Relaxed crystal structures

V4SiAs4 (P4/mmm), relaxed in r2SCAN+rVV10:
{"group": "P4/mmm", "cell": {"a": 3.349, "c": 13.199}, "sites": [["V", "2g", 0, 0, 0.1825], ["V", "2h", 0.5, 0.5, 0.3169], ["Si", "1a", 0, 0, 0], ["As", "2g", 0, 0, 0.385], ["As", "2h", 0.5, 0.5, 0.12]]}

V4SiAs4 (Pmmn), relaxed in r2SCAN+rVV10:
{"group": "Pmmn", "origin": 1, "cell": {"a": 3.323, "b": 3.329, "c": 23.904}, "sites": [["Si", "2b", 0, 0.5, 0.0003], ["V", "2a", 0, 0, 0.0788], ["As", "2a", 0, 0, 0.8817], ["V", "2b", 0, 0.5, 0.8047], ["As", "2b", 0, 0.5, 0.2327], ["V", "2a", 0, 0, 0.6895], ["As", "2a", 0, 0, 0.3477], ["V", "2b", 0, 0.5, 0.4247], ["As", "2b", 0, 0.5, 0.5361]]}

V4SiAs4 (P21/m), relaxed in r2SCAN+rVV10:
{"group": "P2_1/m", "cell": {"a": 6.468, "b": 3.425, "c": 25.619, "beta": 93.58}, "sites": [["Si", "2e", 0.8752, 0.25, -0.0015], ["Si", "2e", 0.3742, 0.25, -0.0007], ["V", "2e", 0.1431, 0.25, 0.075], ["V", "2e", 0.6435, 0.25, 0.0729], ["As", "2e", 0.8949, 0.75, 0.1148], ["As", "2e", 0.4122, 0.75, 0.1145], ["As", "2e", 0.1699, 0.25, 0.1776], ["V", "2e", 0.9359, 0.75, 0.217], ["V", "2e", 0.4238, 0.75, 0.2169], ["As", "2e", 0.6876, 0.25, 0.2486], ["As", "2e", 0.1984, 0.75, 0.2912], ["V", "2e", 0.9556, 0.25, 0.3282], ["V", "2e", 0.4593, 0.25, 0.3282], ["As", "2e", 0.7168, 0.75, 0.3658], ["As", "2e", 0.2263, 0.25, 0.4045], ["V", "2e", 0.9857, 0.75, 0.4425], ["V", "2e", 0.4858, 0.75, 0.4425], ["As", "2e", 0.7453, 0.25, 0.4808]]}

VSiAs (Pnma), relaxed in r2SCAN+rVV10:
{"group": "Pnma", "cell": {"a": 6.112, "b": 3.378, "c": 8.219}, "sites": [["V", "4c", 0.2463, 0.25, 0.3337], ["As", "4c", 0.0819, 0.25, 0.639], ["Si", "4c", 0.125, 0.25, 0.04]]}

V4SiAs4 (P21/m), relaxed in r2SCAN+rVV10:
{"group": "P2_1/m", "cell": {"a": 5.941, "b": 3.37, "c": 13.941, "beta": 102.54}, "sites": [["Si", "2e", 0.1377, 0.25, 0.0198], ["As", "2e", 0.4638, 0.75, 0.0833], ["V", "2e", 0.3376, 0.25, 0.1919], ["V", "2e", 0.8069, 0.25, 0.1088], ["As", "2e", 0.0532, 0.75, 0.2324], ["As", "2e", 0.7081, 0.25, 0.3026], ["V", "2e", 0.4326, 0.75, 0.3601], ["V", "2e", 0.9613, 0.75, 0.4094], ["As", "2e", 0.2801, 0.25, 0.4669]]}

V4SiAs4 (Pmc21), relaxed in r2SCAN+rVV10:
{"group": "Pmc2_1", "cell": {"a": 3.399, "b": 53.657, "c": 6.091}, "sites": [["V", "2a", 0, 0.0127, 0.2508], ["As", "2b", 0.5, 0.017, 0.922], ["Si", "2a", 0, 0.0323, 0.6293], ["Si", "2b", 0.5, 0.0443, 0.3795], ["As", "2a", 0, 0.0594, 0.0863], ["V", "2b", 0.5, 0.0639, 0.7577], ["V", "2b", 0.5, 0.089, 0.2577], ["As", "2a", 0, 0.0937, 0.5868], ["Si", "2b", 0.5, 0.1092, 0.8746], ["Si", "2a", 0, 0.1201, 0.1254], ["As", "2b", 0.5, 0.1358, 0.4253], ["V", "2a", 0, 0.1418, 0.7544], ["V", "2a", 0, 0.1632, 0.2405], ["As", "2b", 0.5, 0.173, 0.9402], ["As", "2a", 0, 0.1914, 0.5483], ["V", "2b", 0.5, 0.2063, 0.2509], ["V", "2b", 0.5, 0.2168, 0.7545], ["As", "2a", 0, 0.2313, 0.0279], ["As", "2b", 0.5, 0.2494, 0.4713], ["V", "2a", 0, 0.2658, 0.7446], ["V", "2a", 0, 0.2729, 0.2441], ["As", "2b", 0.5, 0.289, 0.978], ["As", "2a", 0, 0.3074, 0.5172], ["V", "2b", 0.5, 0.3244, 0.2509], ["V", "2b", 0.5, 0.3298, 0.7512], ["As", "2a", 0, 0.3467, 0.0138], ["As", "2b", 0.5, 0.3651, 0.4829], ["V", "2a", 0, 0.3825, 0.7458], ["V", "2a", 0, 0.387, 0.2456], ["As", "2b", 0.5, 0.4044, 0.9848], ["As", "2a", 0, 0.4228, 0.5112], ["V", "2b", 0.5, 0.4404, 0.2503], ["V", "2b", 0.5, 0.4444, 0.7504], ["As", "2a", 0, 0.462, 0.0103], ["As", "2b", 0.5, 0.4804, 0.486], ["V", "2a", 0, 0.4981, 0.746]]}

V4SiAs4 (P4/mcc), relaxed in r2SCAN+rVV10:
{"group": "P4/mcc", "cell": {"a": 7.756, "c": 4.767}, "sites": [["Si", "2a", 0, 0, 0.25], ["V", "8m", 0.2602, 0.1105, 0], ["As", "8m", 0.1703, 0.4111, 0]]}

V4SiAs4 (P21/m), relaxed in r2SCAN+rVV10:
{"group": "P2_1/m", "cell": {"a": 6.437, "b": 3.41, "c": 51.137, "beta": 91.8}, "sites": [["As", "2e", 0.1293, 0.25, 0.0169], ["As", "2e", 0.6291, 0.25, 0.0169], ["V", "2e", 0.8848, 0.75, 0.0364], ["V", "2e", 0.3834, 0.75, 0.0364], ["Si", "2e", 0.8939, 0.25, 0.0729], ["Si", "2e", 0.3925, 0.25, 0.073], ["Si", "2e", 0.1435, 0.75, 0.0742], ["Si", "2e", 0.6434, 0.75, 0.0737], ["V", "2e", 0.1527, 0.25, 0.111], ["V", "2e", 0.6524, 0.25, 0.1097], ["As", "2e", 0.8972, 0.75, 0.1309], ["As", "2e", 0.4182, 0.75, 0.1309], ["As", "2e", 0.1657, 0.25, 0.1626], ["V", "2e", 0.9255, 0.75, 0.1822], ["V", "2e", 0.4157, 0.75, 0.1822], ["As", "2e", 0.6746, 0.25, 0.1983], ["As", "2e", 0.1801, 0.75, 0.2201], ["V", "2e", 0.9329, 0.25, 0.2383], ["V", "2e", 0.4363, 0.25, 0.2384], ["As", "2e", 0.6894, 0.75, 0.2576], ["As", "2e", 0.1943, 0.25, 0.2772], ["V", "2e", 0.9492, 0.75, 0.2964], ["V", "2e", 0.4491, 0.75, 0.2964], ["As", "2e", 0.704, 0.25, 0.3157], ["As", "2e", 0.2088, 0.75, 0.3353], ["V", "2e", 0.9636, 0.25, 0.3546], ["V", "2e", 0.4637, 0.25, 0.3546], ["As", "2e", 0.7185, 0.75, 0.3739], ["As", "2e", 0.2234, 0.25, 0.3935], ["V", "2e", 0.9782, 0.75, 0.4127], ["V", "2e", 0.4782, 0.75, 0.4127], ["As", "2e", 0.733, 0.25, 0.432], ["As", "2e", 0.2379, 0.75, 0.4516], ["V", "2e", 0.9927, 0.25, 0.4709], ["V", "2e", 0.4927, 0.25, 0.4709], ["As", "2e", 0.7475, 0.75, 0.4902]]}
